Relaxed structures: I4/mmm La2O2Te(103) on Fm-3m NaBr(110)

2 cells of La2O2Te(103) on 3 of NaBr(110), with [010] along [1-10]; the film is strained by +1.3% and −1.7% in the plane and +0.5% along its normal. The learned potential PET-MAD placed the film on the substrate, for up to three pairs of terminations. DFT then relaxed up to 6 Å on each side of the interface, with the rest of the substrate held and the rest of the film rigid, and the same atoms of each slab alone.

The interface (27 Br, 28 La, 27 Na, 28 O and 14 Te atoms), relaxed in r2SCAN+rVV10:
124
Lattice="4.165 0 0 0 17.6704 0 0 0 51.84" pbc="T T F"
Br 0.007 2.943 6.738
Br 0.007 8.834 6.738
Br 0.007 14.724 6.738
Na 4.161 0 6.967
Na 4.161 5.89 6.967
Na 4.161 11.781 6.967
Na 2.09 2.946 8.77
Na 2.09 8.836 8.77
Na 2.09 14.726 8.77
Br 2.081 -0.001 8.899
Br 2.081 5.889 8.899
Br 2.081 11.779 8.899
Br 0.001 2.944 10.931
Br 0.001 8.834 10.931
Br 0.001 14.724 10.931
Na 4.162 -0.001 10.982
Na 4.162 5.889 10.982
Na 4.162 11.78 10.982
Br 2.083 0 13.035
Na 2.083 2.945 13.035
Br 2.083 5.89 13.035
Na 2.083 8.835 13.035
Br 2.083 11.78 13.035
Na 2.083 14.725 13.035
Na 0 0 15.117
Br 0 2.945 15.117
Na 0 5.89 15.117
Br 0 8.835 15.117
Na 0 11.78 15.117
Br 0 14.725 15.117
Br 2.083 0 17.2
Na 2.083 2.945 17.2
Br 2.083 5.89 17.2
Na 2.083 8.835 17.2
Br 2.083 11.78 17.2
Na 2.083 14.725 17.2
Br 0.001 2.973 19.117
Na 0.001 17.619 19.204
Na 0.002 5.979 19.303
Br 0.001 14.676 19.303
Br 0.002 8.877 19.496
Na 0.001 11.764 19.483
Na 2.083 2.937 20.911
Br 2.084 0.115 21.151
Br 2.086 5.743 21.338
Na 2.083 14.89 21.381
Na 2.089 8.701 21.814
Br 2.084 11.88 21.8
Br 0.001 15.461 23.33
Na 0.011 0.688 23.362
Na 0.01 5.017 23.502
Br 2.096 2.788 23.634
Br 0.009 7.947 23.834
Na 0.001 12.738 23.845
O 0.013 0.65 25.703
O 2.095 9.56 26.038
Te 2.093 13.22 26.385
La 0.013 16.067 26.446
La 2.096 1.528 26.507
La 2.095 7.29 26.478
Te 0.013 4.453 26.604
La 0.013 10.305 26.663
O 2.096 16.946 27.193
O 0.013 8.101 27.324
O 2.096 6.758 28.805
O 0.013 15.567 28.751
Te 0.013 1.59 29.45
La 2.096 4.482 29.425
La 0.013 13.297 29.44
Te 2.095 10.479 29.546
La 0.013 7.577 29.616
La 2.096 16.427 29.556
O 2.096 14.167 30.242
O 0.013 5.322 30.279
O 2.095 3.938 31.768
O 0.013 12.773 31.768
La 2.095 1.687 32.452
Te 2.096 7.655 32.509
La 0.012 10.522 32.452
Te 0.013 16.49 32.509
La 0.013 4.791 32.571
La 2.096 13.627 32.571
O 0.012 2.536 33.259
O 2.094 11.371 33.259
O 2.095 1.162 34.774
O 0.013 9.997 34.774
Te 2.096 4.879 35.515
La 0.012 7.746 35.457
Te 0.013 13.714 35.515
La 2.095 16.582 35.457
La 0.013 2.016 35.577
La 2.096 10.851 35.577
O 2.094 8.596 36.265
O 0.012 17.431 36.265
O 0.013 7.222 37.78
O 2.095 16.057 37.78
Te 2.096 2.104 38.521
La 0.012 4.971 38.463
Te 0.013 10.939 38.521
La 2.095 13.806 38.463
La 2.096 8.075 38.583
La 0.013 16.91 38.583
O 2.094 5.82 39.271
O 0.012 14.655 39.271
O 0.012 4.462 40.765
O 2.095 13.297 40.765
La 0.01 2.217 41.403
La 2.092 11.052 41.403
Te 0.013 8.182 41.541
Te 2.095 17.017 41.541
La 2.093 5.348 41.6
La 0.011 14.183 41.6
O 2.093 3.05 42.219
O 0.01 11.885 42.219
O 0.01 1.739 43.752
O 2.093 10.574 43.752
La 2.092 2.63 44.483
Te 0.005 5.398 44.498
La 2.084 8.363 44.481
La 0.009 11.465 44.483
Te 2.087 14.233 44.498
La 0.002 17.198 44.481
O 2.094 0.381 45.164
O 0.011 9.217 45.164

The strained slab of I4/mmm La2O2Te(103) alone (28 La, 28 O and 14 Te atoms), relaxed in r2SCAN+rVV10:
70
Lattice="4.165 0 0 0 17.6704 0 0 0 33.6" pbc="T T F"
O 0.016 0.658 7.118
O 2.099 9.493 7.118
La 2.098 1.523 7.802
Te 0.015 4.472 7.805
La 2.098 7.249 7.822
La 0.015 10.359 7.802
Te 2.098 13.307 7.805
La 0.016 16.084 7.822
O 0.016 8.143 8.542
O 2.099 16.978 8.542
O 2.099 6.815 10.089
O 0.016 15.65 10.089
La 2.098 4.514 10.71
La 0.016 13.349 10.71
Te 0.016 1.665 10.762
Te 2.099 10.5 10.762
La 0.016 7.651 10.9
La 2.098 16.486 10.9
O 0.017 5.394 11.551
O 2.099 14.229 11.551
O 2.099 4.015 13.051
O 0.016 12.85 13.051
La 2.098 1.764 13.735
La 0.016 10.599 13.735
Te 2.099 7.732 13.792
Te 0.017 16.567 13.792
La 0.017 4.869 13.855
La 2.099 13.704 13.855
O 0.015 2.613 14.543
O 2.098 11.449 14.543
O 2.099 1.239 16.057
O 0.016 10.075 16.057
La 0.016 7.824 16.741
La 2.098 16.659 16.741
Te 2.099 4.957 16.798
Te 0.017 13.792 16.798
La 0.017 2.093 16.861
La 2.099 10.928 16.861
O 2.098 8.673 17.548
O 0.015 17.508 17.548
O 0.016 7.299 19.063
O 2.099 16.134 19.063
La 0.016 5.048 19.747
La 2.098 13.883 19.747
Te 2.099 2.181 19.804
Te 0.017 11.016 19.804
La 2.099 8.152 19.867
La 0.017 16.988 19.867
O 2.098 5.897 20.554
O 0.015 14.732 20.554
O 0.015 4.539 22.048
O 2.098 13.374 22.048
La 0.013 2.294 22.686
La 2.096 11.129 22.686
Te 0.016 8.259 22.825
Te 2.099 17.095 22.825
La 2.097 5.425 22.884
La 0.014 14.26 22.884
O 2.096 3.127 23.503
O 0.014 11.962 23.503
O 0.014 1.816 25.035
O 2.096 10.651 25.035
La 2.095 2.707 25.767
Te 0.008 5.476 25.782
La 2.088 8.44 25.765
La 0.013 11.543 25.767
Te 2.091 14.311 25.782
La 0.005 17.276 25.765
O 2.097 0.459 26.447
O 0.015 9.294 26.447
